Relaxed point defects in MgHg2Cd2Te5 (I-4m2)

Each is one defect in a periodic cell, named by the atoms that it adds and removes. Nearby atoms may have rearranged, and its site needn't be the most stable one. Unless it was free, the lattice is the bulk crystal's, which may come from another functional.

One interstitial Br atom (BrCd10Hg10Mg5Te25, charge -1), relaxed in r2SCAN+rVV10:
51
Lattice="9.2116 4.6058 0 4.6058 -9.2116 0 2.3029 2.3029 -16.217" pbc="T T T"
Mg 7.051 2.278 -16.164
Mg 11.314 2.349 -16.172
Br 9.183 2.319 -14.747
Te 6.88 -4.602 -14.629
Te 11.329 -4.491 -14.626
Te 6.777 -0.165 -14.617
Te 11.647 -0.095 -14.638
Te 11.605 4.785 -14.617
Cd 9.223 -0.058 -13.052
Cd 9.164 4.674 -13.054
Cd 9.123 -4.545 -12.944
Cd 4.587 0.008 -12.913
Cd 13.849 -0.029 -12.942
Te 4.503 -2.318 -11.317
Te 9.137 -2.275 -11.294
Te 13.8 -2.312 -11.306
Te 4.638 2.343 -11.327
Te 9.192 2.299 -11.289
Hg 6.93 -6.913 -9.746
Hg 6.796 -2.259 -9.711
Hg 11.467 -2.303 -9.727
Hg 6.941 2.287 -9.668
Hg 11.413 2.304 -9.631
Te 6.857 -4.598 -8.116
Te 11.527 -4.59 -8.078
Te 2.315 0.036 -8.069
Te 11.482 -0.031 -8.065
Te 6.867 0 -8.024
Hg 9.181 -4.616 -6.552
Hg 4.582 -4.67 -6.465
Hg 9.226 4.664 -6.46
Hg 4.578 -0.023 -6.382
Hg 9.192 -0.019 -6.42
Te 9.228 -2.36 -4.862
Te 4.53 2.347 -4.863
Te 9.249 2.337 -4.865
Te 4.581 -6.909 -4.753
Te 4.503 -2.366 -4.84
Cd 6.894 2.374 -3.35
Cd 6.869 -2.381 -3.341
Cd 6.904 -6.902 -3.144
Cd 2.258 -2.306 -3.12
Cd 11.462 -2.306 -3.146
Te 6.873 0.001 -1.92
Te 6.854 -4.571 -1.556
Te 11.53 -4.644 -1.567
Te 2.387 0.011 -1.522
Te 11.379 -0.014 -1.515
Mg 4.657 -9.148 -0.024
Mg 4.511 -4.657 -0.02
Mg 9.196 -4.6 -0.03

One interstitial Br atom (BrCd10Hg10Mg5Te25, charge +1), relaxed in r2SCAN+rVV10:
51
Lattice="9.2116 4.6058 0 4.6058 -9.2116 0 2.3029 2.3029 -16.217" pbc="T T T"
Mg 6.867 -2.271 -16.158
Mg 11.576 -2.378 -16.095
Mg 16.005 -2.299 -16.11
Mg 11.804 2.409 -15.819
Te 6.904 -4.566 -14.599
Te 6.974 0.036 -14.633
Te 11.569 -0.035 -14.602
Te 11.463 -4.659 -14.541
Te 11.642 4.763 -14.368
Cd 9.26 0.01 -12.991
Cd 9.189 4.645 -12.95
Cd 9.182 -4.532 -12.927
Cd 13.857 0.054 -12.938
Cd 4.779 0.183 -12.856
Te 4.631 -2.214 -11.367
Te 9.258 2.308 -11.372
Te 9.244 -2.232 -11.295
Te 13.798 -2.245 -11.335
Te 4.645 2.437 -11.222
Hg 6.907 -2.159 -9.751
Hg 11.552 2.351 -9.753
Hg 6.876 -6.892 -9.723
Hg 11.544 -2.15 -9.658
Hg 7.012 2.311 -9.708
Te 6.895 -4.507 -8.159
Te 11.628 -4.547 -8.146
Te 2.189 0.032 -8.095
Te 6.88 0.057 -8.029
Te 11.55 0.131 -7.987
Hg 9.273 -4.562 -6.715
Hg 4.708 -4.824 -6.509
Hg 4.485 0.146 -6.548
Hg 9.181 0.11 -6.446
Hg 9.174 4.664 -6.341
Te 9.401 -2.32 -4.978
Te 4.387 2.462 -4.949
Te 4.532 -2.146 -4.773
Te 4.581 -6.884 -4.664
Te 9.162 2.325 -4.736
Cd 6.705 2.256 -3.423
Cd 7.365 -2.886 -3.274
Cd 6.901 -7.056 -3.092
Cd 11.464 -2.382 -3.06
Cd 2.228 -2.271 -3.084
Te 5.876 -0.614 -2.771
Te 11.467 -4.753 -1.569
Te 11.483 -0.015 -1.517
Te 6.938 -4.797 -1.391
Te 2.203 -0.041 -1.383
Br 7.203 0.771 -0.471
Mg 4.677 -0.02 -0.04

One interstitial Br atom (BrCd10Hg10Mg5Te25, atomic moments summing to 0.6 μB), relaxed in r2SCAN+rVV10:
51
Lattice="9.2116 4.6058 0 4.6058 -9.2116 0 2.3029 2.3029 -16.217" pbc="T T T"
Mg 6.909 -2.276 -16.195
Mg 11.531 -2.343 -16.147
Mg 16.031 -2.34 -16.113
Mg 11.931 2.434 -15.729
Te 6.998 0.054 -14.682
Te 6.893 -4.578 -14.638
Te 11.441 -4.603 -14.554
Te 11.613 -0.046 -14.582
Te 11.768 4.817 -14.285
Cd 9.15 -4.565 -12.953
Cd 9.273 0.032 -13.019
Cd 9.223 4.634 -13.015
Cd 13.888 0.011 -12.915
Cd 4.91 0.171 -12.798
Te 4.638 -2.243 -11.362
Te 9.174 -2.248 -11.362
Te 9.229 2.325 -11.391
Te 13.834 -2.298 -11.334
Te 4.681 2.438 -11.206
Hg 11.497 -2.289 -9.774
Hg 11.532 2.336 -9.759
Hg 6.913 -6.926 -9.698
Hg 6.902 -2.261 -9.698
Hg 7.027 2.328 -9.636
Te 11.423 0.017 -8.153
Te 6.8 -4.578 -8.127
Te 11.557 -4.551 -8.085
Te 2.245 -0.008 -8.081
Te 6.876 0.017 -8.04
Hg 9.153 -4.553 -6.648
Hg 4.47 -4.658 -6.517
Hg 4.533 0.007 -6.454
Hg 9.175 0.036 -6.431
Hg 9.193 4.627 -6.379
Te 4.446 2.419 -4.976
Te 4.553 -2.375 -4.882
Te 9.323 -2.33 -4.888
Te 4.581 -6.882 -4.767
Te 9.229 2.305 -4.772
Cd 7.051 -2.669 -3.364
Cd 6.792 2.339 -3.397
Cd 6.894 -7 -3.167
Cd 11.518 -2.376 -3.104
Cd 2.323 -2.261 -3.123
Te 5.917 -0.255 -2.602
Te 6.933 -4.705 -1.494
Te 11.48 -4.72 -1.543
Te 11.508 -0.008 -1.53
Te 2.177 -0.007 -1.444
Mg 4.655 0.049 -0.054
Br 7.282 0.76 -0.052
